Relaxed surfaces of YSc3O6 (Ia-3)

Miller indices refer to the conventional cell with roughly a = 10.0 Å. A slab's termination, or an adsorbate's site, needn't be the most stable one. Unless it was free, the lattice is the bulk crystal's, which may come from another functional.

A (332) slab (120 O, 60 Sc and 20 Y atoms), relaxed in r2SCAN with the first 80 atoms held:
200
Lattice="14.1873 0 0 0 16.636 0 0 0 26.7298" pbc="T T F"
Sc 10.425 6.714 11.344
Sc 8.652 3.873 11.489
O 1.987 7.683 11.693
Sc 5.32 4.057 11.814
Sc 12.414 4.057 11.814
O 12.3 15.957 11.773
Sc 1.989 3.689 11.879
O 14.07 13.118 11.928
O 5.534 16.414 11.888
Sc 7.309 0.848 12.023
O 0.21 4.752 12.016
O 5.316 7.862 12.009
O 8.753 8.063 11.973
O 8.863 16.057 11.951
O 3.429 5.213 12.123
Y 3.547 0.756 12.218
Y 10.64 0.756 12.218
O 10.431 4.655 12.221
O 10.85 13.494 12.215
O 3.665 12.935 12.314
Sc 13.972 0.664 12.413
O 1.778 10.287 12.428
O 6.884 13.397 12.421
O 1.56 1.734 12.549
O 12.418 2.091 12.486
O 7.211 5.031 12.509
O 12.527 10.086 12.464
Sc 1.773 14.092 12.623
Sc 8.867 14.092 12.623
Sc 5.105 14.459 12.558
O 8.981 2.192 12.663
O 5.107 10.465 12.744
Sc 12.629 14.276 12.948
Sc 10.856 11.435 13.093
O 10.968 7.247 13.313
O 13.86 7.243 13.32
Y 0 11.343 13.288
Y 7.094 11.343 13.288
O 0.327 15.442 13.255
O 3.22 15.439 13.263
Sc 3.331 11.251 13.483
Sc 1.558 8.41 13.628
O 9.081 12.22 13.831
O 5.207 3.858 13.912
O 12.628 4.316 14.026
Sc 9.083 8.226 14.017
Sc 5.32 8.594 13.952
Sc 12.414 8.594 13.952
O 6.976 1.019 14.066
O 1.769 3.958 14.09
O 12.41 12.399 14.147
O 1.66 12.6 14.112
Sc 0.215 5.385 14.162
O 7.303 9.289 14.154
O 10.523 9.75 14.261
O 3.756 1.395 14.354
Y 3.547 5.293 14.357
Y 10.64 5.293 14.357
O 3.337 9.192 14.36
O 10.758 0.836 14.453
O 13.978 1.298 14.56
Sc 6.878 5.201 14.552
O 5.324 6.628 14.625
O 0.118 9.568 14.648
O 5.434 14.623 14.602
O 8.871 14.824 14.567
Sc 12.198 2.36 14.697
O 8.653 6.271 14.688
Sc 1.773 1.993 14.762
Sc 8.867 1.993 14.762
O 1.887 6.729 14.802
O 12.2 15.003 14.883
Sc 5.536 2.177 15.087
Sc 3.762 15.972 15.232
O 7.421 3.343 15.394
O 10.313 3.34 15.401
Y 0 15.88 15.427
Y 7.094 15.88 15.427
O 3.874 11.784 15.452
O 6.766 11.78 15.459
O 0.04 4.003 7.653
O 10.865 4.345 7.99
O 3.68 3.719 8.074
O 6.99 4.354 8.071
O 1.799 0.879 8.237
O 12.351 1.053 8.237
Sc 4.909 5.131 8.449
Sc 1.747 4.838 8.522
Sc 8.97 4.776 8.515
O 5.136 1.201 8.629
Y 0.057 2.097 8.691
Sc 12.791 4.989 8.714
Sc 11.031 2.385 8.919
Y 6.928 2.292 8.982
O 3.312 6.227 8.956
Sc 3.298 1.979 9.128
O 0.309 6.067 9.125
O 13.908 14.753 9.098
O 10.832 14.874 9.197
O 9.042 3.073 9.523
Sc 1.412 15.959 9.497
Sc 12.401 16.112 9.58
O 12.632 11.804 9.727
O 7.382 0.179 9.759
O 1.648 3.319 9.843
O 1.7 11.539 9.756
O 5.337 11.544 9.767
Sc 5.313 16.2 9.828
O 12.549 3.291 9.867
O 7.134 8.664 9.857
Sc 0.183 12.94 9.937
Sc 9.14 15.779 9.899
O 10.438 0.747 10.038
O 3.715 9.037 10.146
Y 3.535 12.684 10.131
Y 10.777 12.913 10.094
O 8.872 5.733 10.242
O 10.72 8.478 10.197
O 5.293 14.211 10.247
O 3.333 16.622 10.178
O 5.484 5.48 10.319
O 14.021 9.002 10.314
O 8.619 13.757 10.322
O 0.066 0.501 10.369
Sc 6.834 12.75 10.435
Sc 1.789 9.61 10.524
Sc 12.218 9.901 10.477
O 1.942 14.209 10.52
O 12.154 5.897 10.606
Sc 8.907 9.474 10.589
Sc 5.539 9.739 10.695
Sc 3.696 6.999 10.845
O 6.79 2.672 11.118
Y 7.055 6.853 11.066
Y 14.137 6.886 11.063
O 10.312 10.97 11.111
O 3.939 2.673 11.165
O 7.525 10.957 11.177
Sc 10.452 15.777 15.587
Sc 8.629 12.883 15.778
O 2.002 0.09 15.962
O 12.249 8.402 16.036
O 8.751 0.509 16.241
O 14.134 5.477 16.204
Sc 7.378 9.916 16.159
Sc 12.46 13.049 16.208
Sc 5.29 13.131 16.169
O 5.327 0.322 16.258
O 8.895 8.459 16.343
O 5.61 8.935 16.258
Sc 1.989 12.685 16.254
O 0.202 13.788 16.284
O 10.847 6.019 16.41
Y 10.68 9.92 16.445
O 3.761 5.309 16.542
Y 3.464 9.765 16.498
O 3.514 14.299 16.459
Sc 14.019 9.642 16.633
O 10.413 13.657 16.55
O 12.544 2.609 16.716
O 1.673 2.695 16.691
Sc 5.048 6.877 16.676
O 1.547 10.726 16.712
O 6.822 5.85 16.795
Sc 8.881 6.431 16.763
O 12.498 11.092 16.773
O 8.927 11.166 16.829
O 7.25 14.142 16.761
O 5.168 2.943 17.009
Sc 1.81 6.513 17.011
Sc 12.78 6.617 17.089
O 3.363 7.808 17.37
Sc 10.868 3.929 17.474
O 0.251 7.843 17.502
O 13.79 16.326 17.514
Sc 3.196 3.568 17.626
Y 7.215 3.699 17.557
O 10.92 16.243 17.595
Y 0 3.828 17.842
O 9.052 4.762 17.926
Sc 1.486 0.836 18.031
Sc 5.238 1.085 18.143
Sc 12.419 1.154 18.06
Sc 9.068 0.707 18.24
O 1.843 4.929 18.32
O 12.392 5.02 18.307
O 1.835 13.107 18.274
O 5.337 13.112 18.261
Sc 0.295 14.43 18.276
O 12.598 13.712 18.388
O 7.252 1.687 18.458
O 10.514 2.097 18.485
Y 10.597 14.388 18.527
O 3.368 1.723 18.584
Y 3.497 14.431 18.634
Sc 6.772 14.518 18.656
O 14.1 1.902 18.889
O 5.355 15.815 18.905
O 1.789 15.728 18.969
O 8.635 15.37 19.058
